Relaxed structures from a DFT study of these cases:
- the reaction Zn(THF)* + THF(g) → Zn(THF)2* at a top Zn atom (originally bonded to 4 F and 1 O) on fluorinated wurtzite ZnO(10-10), with 11.9 F per nm²
- the reaction Zn(THF)2* + 2 F* → Zn vacancy + ZnF2(THF)2(g) at a top Zn atom (originally bonded to 4 F and 1 O) on fluorinated wurtzite ZnO(10-10), with 11.9 F per nm²
- the reaction Zn* + 2 F* → Zn vacancy + ZnF2(g) at a top Zn atom (originally bonded to 4 F and 1 O) on fluorinated wurtzite ZnO(10-10), with 11.9 F per nm²
- the reaction Zn* + 2 F* + 2 THF(g) → Zn vacancy + ZnF2(THF)2(g) at a top Zn atom (originally bonded to 4 F and 1 O) on fluorinated wurtzite ZnO(10-10), with 11.9 F per nm²
- a top Zn atom (originally bonded to 4 F and 1 O) carrying 1 THF on fluorinated wurtzite ZnO(10-10), with 11.9 F per nm²
- a top Zn atom (originally bonded to 4 F and 1 O) carrying 2 THF on fluorinated wurtzite ZnO(10-10), with 11.9 F per nm²

They can include metastable forms and reference structures, such as a clean host or a free molecule. Learned potentials proposed many of the starting structures, and made any amorphous part.

A slab (C8F32H16O50Zn64), relaxed in r2SCAN+rVV10 with the first 72 atoms held:
170
Lattice="12.232 0 0 -5.4269 10.9622 0 0 0 32.5" pbc="T T F"
F 7.604 2.604 6
F 3.189 5.344 6
F -1.225 8.085 6
F 6.592 10.825 6
F 5.708 0.108 6.566
F 1.293 2.848 6.566
F 9.11 5.589 6.566
F 4.696 8.329 6.566
Zn 0.763 1.065 7.164
Zn 8.58 3.806 7.164
Zn 4.166 6.546 7.164
Zn -0.249 9.287 7.164
Zn 6.806 1.475 7.353
Zn 2.391 4.216 7.353
Zn -2.023 6.957 7.353
Zn 5.794 9.697 7.353
O 2.419 0.333 7.753
O 10.237 3.073 7.753
O 5.822 5.814 7.753
O 1.407 8.554 7.753
F 8.484 0.379 7.923
F 4.069 3.119 7.923
F -0.345 5.86 7.923
F 7.472 8.6 7.923
O 11.643 0.29 8.563
Zn 10.093 1.431 8.645
O 7.228 3.031 8.563
Zn 5.678 4.171 8.645
O 2.813 5.771 8.563
Zn 1.264 6.912 8.645
O -1.601 8.512 8.563
Zn -3.151 9.652 8.645
Zn 3.641 1.34 8.679
Zn -0.774 4.081 8.679
Zn 7.043 6.822 8.679
Zn 2.629 9.562 8.679
F 5.519 0.695 8.988
F 1.105 3.436 8.988
F 8.922 6.176 8.988
F 4.507 8.917 8.988
Zn 12.2 0.006 10.413
Zn 7.785 2.747 10.413
Zn 3.371 5.487 10.413
Zn -1.044 8.228 10.413
O 9.46 1.704 10.505
O 5.045 4.444 10.505
O 0.63 7.185 10.505
O -3.784 9.925 10.505
O 3.331 1.725 10.573
O -1.083 4.466 10.573
O 6.734 7.206 10.573
O 2.319 9.947 10.573
Zn 6.114 0.017 10.766
Zn 1.699 2.757 10.766
Zn -2.716 5.498 10.766
Zn 5.102 8.238 10.766
Zn 9.171 0.023 11.44
Zn 10.832 2.724 11.447
Zn 4.756 2.763 11.44
Zn 0.342 5.504 11.44
Zn 6.417 5.465 11.447
Zn -4.073 8.244 11.44
Zn 2.002 8.205 11.447
Zn -2.412 10.946 11.447
O 0.27 1.677 11.48
O 6.446 1.766 11.519
O 8.087 4.417 11.48
O 2.031 4.507 11.519
O -2.384 7.247 11.519
O 3.673 7.158 11.48
O -0.742 9.898 11.48
O 5.433 9.988 11.519
O 2.491 0.295 13.344
O 8.635 0.357 13.303
Zn 0.808 1.328 13.344
O 4.237 3.096 13.329
O 10.331 3.052 13.323
Zn 8.637 4.047 13.336
O 5.91 5.82 13.303
Zn 4.24 6.869 13.335
O 1.482 8.506 13.346
O 7.632 8.623 13.304
Zn -0.191 9.544 13.346
Zn 6.968 1.399 13.379
Zn 2.573 4.146 13.373
O -0.191 5.826 13.355
Zn -1.838 6.887 13.369
Zn 5.944 9.652 13.388
Zn 7.36 6.854 14.011
Zn 3.912 1.361 14.127
O 5.552 0.32 14.228
O 1.176 3.034 14.223
Zn -0.478 4.098 14.193
O 8.978 5.803 14.212
O 4.541 8.586 14.243
Zn 2.845 9.631 14.24
Zn 9.976 1.376 14.337
O 7.231 3.099 14.297
O 2.912 5.838 14.255
Zn 1.22 6.78 14.325
O -1.589 8.563 14.323
O 11.678 0.36 14.354
Zn 5.568 4.17 14.352
Zn -3.278 9.611 14.392
F 6.76 7.423 15.834
F 3.393 1.785 16.015
F -1.407 4.208 15.974
F 1.179 5.048 16.019
O 5.002 4.608 16.144
Zn 9.222 5.382 16.094
F 0.69 7.642 16.141
Zn 4.885 8.098 16.097
O 2.316 10.099 16.056
Zn 0.538 10.882 16.121
Zn 0.095 0.119 16.188
O 9.354 1.678 16.151
Zn 7.798 2.821 16.161
Zn 1.425 3.033 16.166
Zn 3.215 5.503 16.219
Zn -1.143 8.45 16.204
O -3.846 9.842 16.267
F 6.15 1.808 16.848
F -2.548 7.176 16.805
F 5.357 9.898 16.867
O 3.568 7.18 17.045
O 0.272 1.802 17.077
O 7.993 4.444 17.099
O -0.806 10.033 17.121
Zn 4.541 2.999 17.231
Zn 2.242 8.496 17.214
Zn 8.977 0.057 17.331
Zn 10.627 2.521 17.38
Zn 7.963 8.239 17.407
F 2.725 3.77 17.508
Zn 6.315 5.227 17.547
Zn -2.525 10.61 17.647
F 6.783 6.983 18.286
F 9.889 1.116 18.648
F 2.689 9.725 18.627
F 2.517 1.183 18.692
F 5.396 3.918 18.723
F -0.784 3.514 18.788
H 1.107 5.161 18.83
F -3.253 9.129 18.777
Zn 0.792 2.218 18.974
H 3.426 5.666 19.275
H 6.123 10.414 19.307
C 1.44 5.059 19.861
H 3.621 3.02 20.037
O 1.634 3.631 20.135
C 2.783 5.697 20.157
H -4.575 10.143 20.194
C 6.664 10.582 20.244
O 0.03 1.058 20.422
H 0.65 5.405 20.531
H 2.681 6.737 20.467
H 10.701 2.384 20.767
C 2.926 3.418 20.776
H 9.505 0.334 20.882
H 5.3 9.227 21.241
C 11.208 1.581 21.298
C 3.351 4.792 21.251
H 4.435 4.865 21.337
C 5.83 10.159 21.433
C 10.316 0.39 21.607
H 2.772 2.686 21.569
H -0.519 1.973 22.184
H 2.9 5.025 22.219
H 6.466 10.027 22.313
H 9.894 0.455 22.61

A slab (C8F32H16O50Zn64), relaxed in r2SCAN+rVV10 with the first 72 atoms held:
170
Lattice="12.232 0 0 -5.4269 10.9622 0 0 0 32.5" pbc="T T F"
F 7.604 2.604 6
F 3.189 5.344 6
F -1.225 8.085 6
F 6.592 10.825 6
F 5.708 0.108 6.566
F 1.293 2.848 6.566
F 9.11 5.589 6.566
F 4.696 8.329 6.566
Zn 0.763 1.065 7.164
Zn 8.58 3.806 7.164
Zn 4.166 6.546 7.164
Zn -0.249 9.287 7.164
Zn 6.806 1.475 7.353
Zn 2.391 4.216 7.353
Zn -2.023 6.957 7.353
Zn 5.794 9.697 7.353
O 2.419 0.333 7.753
O 10.237 3.073 7.753
O 5.822 5.814 7.753
O 1.407 8.554 7.753
F 8.484 0.379 7.923
F 4.069 3.119 7.923
F -0.345 5.86 7.923
F 7.472 8.6 7.923
O 11.643 0.29 8.563
Zn 10.093 1.431 8.645
O 7.228 3.031 8.563
Zn 5.678 4.171 8.645
O 2.813 5.771 8.563
Zn 1.264 6.912 8.645
O -1.601 8.512 8.563
Zn -3.151 9.652 8.645
Zn 3.641 1.34 8.679
Zn -0.774 4.081 8.679
Zn 7.043 6.822 8.679
Zn 2.629 9.562 8.679
F 5.519 0.695 8.988
F 1.105 3.436 8.988
F 8.922 6.176 8.988
F 4.507 8.917 8.988
Zn 12.2 0.006 10.413
Zn 7.785 2.747 10.413
Zn 3.371 5.487 10.413
Zn -1.044 8.228 10.413
O 9.46 1.704 10.505
O 5.045 4.444 10.505
O 0.63 7.185 10.505
O -3.784 9.925 10.505
O 3.331 1.725 10.573
O -1.083 4.466 10.573
O 6.734 7.206 10.573
O 2.319 9.947 10.573
Zn 6.114 0.017 10.766
Zn 1.699 2.757 10.766
Zn -2.716 5.498 10.766
Zn 5.102 8.238 10.766
Zn 9.171 0.023 11.44
Zn 10.832 2.724 11.447
Zn 4.756 2.763 11.44
Zn 0.342 5.504 11.44
Zn 6.417 5.465 11.447
Zn -4.073 8.244 11.44
Zn 2.002 8.205 11.447
Zn -2.412 10.946 11.447
O 0.27 1.677 11.48
O 6.446 1.766 11.519
O 8.087 4.417 11.48
O 2.031 4.507 11.519
O -2.384 7.247 11.519
O 3.673 7.158 11.48
O -0.742 9.898 11.48
O 5.433 9.988 11.519
O 2.491 0.299 13.343
O 8.634 0.356 13.303
Zn 0.806 1.329 13.345
O 4.237 3.095 13.331
O 10.333 3.053 13.324
Zn 8.639 4.049 13.335
O 5.91 5.821 13.301
Zn 4.238 6.867 13.335
O 1.48 8.503 13.346
O 7.631 8.624 13.303
Zn -0.191 9.543 13.346
Zn 6.967 1.398 13.379
Zn 2.573 4.143 13.372
O -0.192 5.825 13.354
Zn -1.837 6.887 13.369
Zn 5.944 9.655 13.389
Zn 7.362 6.854 14.009
Zn 3.913 1.36 14.131
O 5.553 0.318 14.231
O 1.176 3.033 14.228
Zn -0.478 4.099 14.197
O 8.979 5.805 14.215
O 4.54 8.586 14.239
Zn 2.845 9.63 14.237
Zn 9.973 1.377 14.335
O 7.233 3.099 14.295
Zn 5.571 4.17 14.346
O 2.912 5.836 14.256
Zn 1.219 6.779 14.328
O -1.592 8.565 14.322
O 11.676 0.362 14.357
Zn -3.28 9.615 14.386
F 6.761 7.425 15.83
F 3.401 1.77 16.027
F -1.41 4.207 15.979
F 1.168 5.052 16.017
O 5.014 4.612 16.14
Zn 9.222 5.388 16.098
F 0.68 7.646 16.142
Zn 4.885 8.095 16.092
O 2.317 10.095 16.054
Zn 0.539 10.879 16.124
Zn 0.088 0.128 16.194
O 9.35 1.674 16.151
Zn 7.8 2.823 16.159
Zn 1.419 3.038 16.171
Zn 3.219 5.499 16.216
Zn -1.152 8.458 16.204
O -3.848 9.854 16.257
F 6.156 1.805 16.849
F -2.557 7.186 16.814
F 5.369 9.885 16.869
O 3.564 7.18 17.034
O 0.273 1.81 17.09
O 8.002 4.44 17.106
O -0.815 10.04 17.124
Zn 4.554 3.002 17.221
Zn 2.235 8.491 17.212
Zn 8.984 0.041 17.326
Zn 10.622 2.515 17.378
Zn 7.948 8.255 17.399
F 2.74 3.781 17.484
Zn 6.324 5.228 17.546
Zn -2.533 10.637 17.63
F 6.785 6.984 18.281
F 9.937 1.069 18.631
F 2.673 9.723 18.624
F 2.494 1.188 18.711
F 5.399 3.919 18.719
H 1.113 5.199 18.74
F -0.818 3.49 18.817
F -3.303 9.173 18.773
Zn 0.772 2.225 18.998
H 3.42 5.726 19.227
H 5.58 9.946 19.71
C 1.425 5.115 19.78
H 3.615 3.095 20.039
O 1.624 3.696 20.079
C 2.757 5.768 20.093
H -4.279 10.402 20.139
H 0.618 5.467 20.426
H 2.644 6.814 20.382
O 0.12 1.174 20.586
H 10.577 2.21 20.643
C 2.9 3.501 20.754
C 5.855 10.081 20.758
H 9.383 0.177 20.94
C -5.02 10.741 20.857
C 3.306 4.886 21.216
H 5.831 9.108 21.249
C 11.097 1.488 21.264
H 4.387 4.969 21.325
C 10.357 0.152 21.423
H 2.73 2.784 21.557
H -4.609 10.675 21.871
H -0.875 1.937 22.227
H 2.831 5.132 22.169
H 4.793 10.882 22.481

A molecule (C8F2H16O2Zn), relaxed in r2SCAN+rVV10:
29
C8F2H16O2Zn
Zn 0.24 0.337 -0.012
F 0.059 1.196 1.565
F 1.055 0.368 -1.623
O 0.778 -1.576 0.65
C 1.896 -2.13 -0.086
C 3.126 -1.498 0.557
C 2.667 -1.161 1.999
C 1.203 -1.596 2.035
H 1.753 -1.864 -1.13
H 1.873 -3.216 0.046
H 3.981 -2.173 0.535
H 3.397 -0.591 0.017
H 2.741 -0.091 2.188
H 3.254 -1.68 2.756
H 1.086 -2.621 2.401
H 0.551 -0.916 2.578
O -1.766 0.193 -0.602
C -1.967 0.525 -1.996
C -2.001 2.05 -2.023
C -2.482 2.44 -0.602
C -2.63 1.102 0.122
H -2.92 0.086 -2.307
H -1.141 0.089 -2.552
H -0.998 2.434 -2.21
H -2.658 2.423 -2.807
H -1.738 3.056 -0.097
H -3.423 2.989 -0.615
H -3.65 0.71 0.057
H -2.287 1.115 1.153

A molecule (C8F2H16O2Zn), relaxed in r2SCAN+rVV10:
29
C8F2H16O2Zn
Zn -1.428 0.668 0.323
F -1.845 1.514 -1.203
F -1.893 -0.075 1.888
O 0.345 1.632 0.844
C 1.19 1.005 1.828
C 2.43 1.896 1.882
C 2.446 2.603 0.503
C 1.229 2.034 -0.221
H 0.615 0.942 2.749
H 1.433 -0.007 1.483
H 2.344 2.627 2.685
H 3.33 1.309 2.059
H 2.348 3.681 0.626
H 3.363 2.413 -0.054
H 0.68 2.735 -0.844
H 1.486 1.147 -0.812
O -0.415 -1.031 -0.537
C -0.787 -2.271 0.107
C -2.126 -2.645 -0.523
C -2.1 -1.945 -1.906
C -0.754 -1.223 -1.931
H -0.84 -2.073 1.175
H -0.009 -3.01 -0.115
H -2.244 -3.725 -0.602
H -2.941 -2.26 0.09
H -2.909 -1.22 -1.988
H -2.19 -2.648 -2.733
H 0.032 -1.836 -2.384
H -0.789 -0.238 -2.389
